Relaxed structures: P4/nmm ZrSiSe(001) on Fm-3m Cu(100)

1 cell of ZrSiSe(001) on 2 of Cu(100), with [010] along [001]; the film is strained by −1.1% and −1.1% in the plane and +1.7% along its normal. The learned potential PET-MAD placed the film on the substrate, for up to three pairs of terminations. DFT then relaxed up to 6 Å on each side of the interface, with the rest of the substrate held and the rest of the film rigid, and the same atoms of each slab alone.

The interface (14 Cu, 4 Se, 4 Si and 4 Zr atoms), relaxed in r2SCAN+rVV10:
26
Lattice="2.5239 2.5239 0 -2.5239 2.5239 0 0 0 40.96" pbc="T T F"
Cu 0 2.523 6.564
Cu 0 5.047 6.564
Cu -1.263 3.784 8.282
Cu 1.261 3.784 8.282
Cu 0.001 0.001 10.06
Cu 0.001 2.525 10.06
Cu -1.262 1.262 11.814
Cu 1.262 1.262 11.814
Cu 0 0.006 13.574
Cu 0.001 2.517 13.574
Cu -1.251 3.785 15.352
Cu 1.254 3.785 15.352
Cu 0.002 2.538 17.108
Cu 0.002 5.032 17.108
Se 0.002 1.259 19.235
Zr 0.003 3.783 20.359
Si -1.259 2.521 22.479
Si 1.265 2.521 22.479
Zr 0.003 1.259 24.645
Se 0.002 3.783 25.705
Se 0.001 1.26 27.938
Zr 0.002 3.783 28.998
Si -1.26 2.522 31.157
Si 1.265 2.522 31.157
Zr 0.003 1.263 33.306
Se 0.002 3.788 34.459

The strained slab of P4/nmm ZrSiSe(001) alone (4 Se, 4 Si and 4 Zr atoms), relaxed in r2SCAN+rVV10:
12
Lattice="2.5239 2.5239 0 -2.5239 2.5239 0 0 0 28.8" pbc="T T F"
Se 0.005 1.261 6.77
Zr 0.005 3.785 7.906
Si -1.256 2.522 10.065
Si 1.267 2.522 10.065
Zr 0.006 1.258 12.225
Se 0.006 3.783 13.286
Se 0.005 1.259 15.518
Zr 0.005 3.782 16.579
Si -1.256 2.522 18.737
Si 1.268 2.522 18.738
Zr 0.006 1.263 20.886
Se 0.006 3.788 22.04
